Relaxed point defects in Hf5ScPd16Si7 (P4/mmm)

Each is one defect in a periodic cell, named by the atoms that it adds and removes. Nearby atoms may have rearranged, and its site needn't be the most stable one. Unless it was free, the lattice is the bulk crystal's, which may come from another functional.

One interstitial C atom (CHf10Pd32Sc2Si14), relaxed in r2SCAN with the lattice free:
59
Lattice="8.5678 0 0 0 8.5678 0 0 0 12.111" pbc="T T T"
Pd 4.241 2.246 1.362
Pd 2.247 4.24 1.362
Pd 6.235 4.24 1.362
Pd 4.241 6.234 1.362
Pd 8.525 2.768 1.955
Pd 8.525 5.713 1.955
Pd 2.769 8.524 1.955
Pd 5.713 8.524 1.955
Hf 8.525 8.524 2.311
Si 2.107 2.106 2.981
Si 6.376 2.106 2.981
Si 2.107 6.375 2.981
Si 6.376 6.375 2.981
Sc 4.241 4.24 3.599
Pd 4.241 1.448 4.05
Pd 1.449 4.24 4.05
Pd 7.033 4.24 4.05
Pd 4.241 7.032 4.05
Pd 8.525 1.944 4.616
Pd 8.525 6.537 4.616
Pd 1.945 8.524 4.616
Pd 6.537 8.524 4.616
Hf 2.5 2.499 6.022
Hf 5.983 2.499 6.022
Si 8.525 4.24 6.022
Hf 2.5 5.982 6.022
Hf 5.983 5.982 6.022
Si 4.241 8.524 6.022
Si 8.525 8.524 6.022
Pd 8.525 1.944 7.427
Pd 8.525 6.537 7.427
Pd 1.945 8.524 7.427
Pd 6.537 8.524 7.427
Pd 4.241 1.448 7.993
Pd 1.449 4.24 7.993
Pd 7.033 4.24 7.993
Pd 4.241 7.032 7.993
Sc 4.241 4.24 8.445
Si 2.107 2.106 9.062
Si 6.376 2.106 9.062
Si 2.107 6.375 9.062
Si 6.376 6.375 9.062
Hf 8.525 8.524 9.732
Pd 8.525 2.768 10.088
Pd 8.525 5.713 10.088
Pd 2.769 8.524 10.088
Pd 5.713 8.524 10.088
Pd 4.241 2.246 10.681
Pd 2.247 4.24 10.681
Pd 6.235 4.24 10.681
Pd 4.241 6.234 10.681
Hf 1.602 1.601 12.077
Hf 6.88 1.601 12.077
Si 4.241 4.24 12.077
Si 8.525 4.24 12.077
Hf 1.602 6.88 12.077
Hf 6.88 6.88 12.077
Si 4.241 8.524 12.077
C 8.525 8.524 12.077
